Relaxed point defects in Zr6Pd16Al7 (Fm-3m)

Each is one defect in a periodic cell, named by the atoms that it adds and removes. Nearby atoms may have rearranged, and its site needn't be the most stable one. Unless it was free, the lattice is the bulk crystal's, which may come from another functional.

One interstitial H atom (Al14HPd32Zr12), relaxed in r2SCAN with the lattice free:
59
Lattice="-6.1591 0 6.1591 6.1591 0 6.1591 0 12.3189 0" pbc="T T T"
Pd 1.415 4.711 1.475
Pd 1.415 7.61 1.475
Pd 1.968 1.999 2.029
Pd 1.967 10.322 2.028
Zr -0.032 0.001 2.562
Al 3.047 0.001 3.107
Al -0.032 3.082 3.104
Al 3.047 6.16 3.107
Al -0.032 9.238 3.104
Zr -0.032 6.16 3.682
Pd 4.126 1.999 4.186
Pd -2.034 4.159 4.186
Pd 1.969 4.159 4.186
Pd -2.034 8.162 4.186
Pd 1.969 8.162 4.186
Pd 4.127 10.322 4.187
Pd -1.48 1.45 4.74
Pd 1.415 1.45 4.74
Pd 4.679 4.711 4.74
Pd 4.679 7.61 4.74
Pd -1.48 10.87 4.74
Pd 1.415 10.87 4.74
Zr -3.657 0.001 6.187
Al -0.032 0 6.187
Zr 3.593 0.001 6.187
H 6.127 0.002 6.187
Zr 6.127 2.524 6.187
Al -3.115 3.082 6.187
Al 3.05 3.082 6.187
Zr -0.032 3.664 6.187
Zr -2.538 6.16 6.187
Zr 2.473 6.16 6.187
Al 6.127 6.16 6.187
Zr -0.032 8.657 6.187
Al -3.115 9.238 6.187
Al 3.05 9.238 6.187
Zr 6.127 9.798 6.187
Pd -1.48 1.45 7.634
Pd 1.415 1.45 7.634
Pd 4.679 4.711 7.634
Pd 4.679 7.61 7.634
Pd -1.48 10.87 7.634
Pd 1.415 10.87 7.634
Pd 4.126 1.999 8.188
Pd -2.034 4.159 8.188
Pd 1.969 4.159 8.188
Pd -2.034 8.162 8.188
Pd 1.969 8.162 8.188
Pd 4.127 10.322 8.187
Zr -0.032 6.16 8.692
Al 3.047 0.001 9.267
Al -0.032 3.082 9.27
Al 3.047 6.16 9.267
Al -0.032 9.238 9.27
Zr -0.032 0.001 9.812
Pd 1.968 1.999 10.345
Pd 1.967 10.322 10.346
Pd 1.415 4.711 10.899
Pd 1.415 7.61 10.899
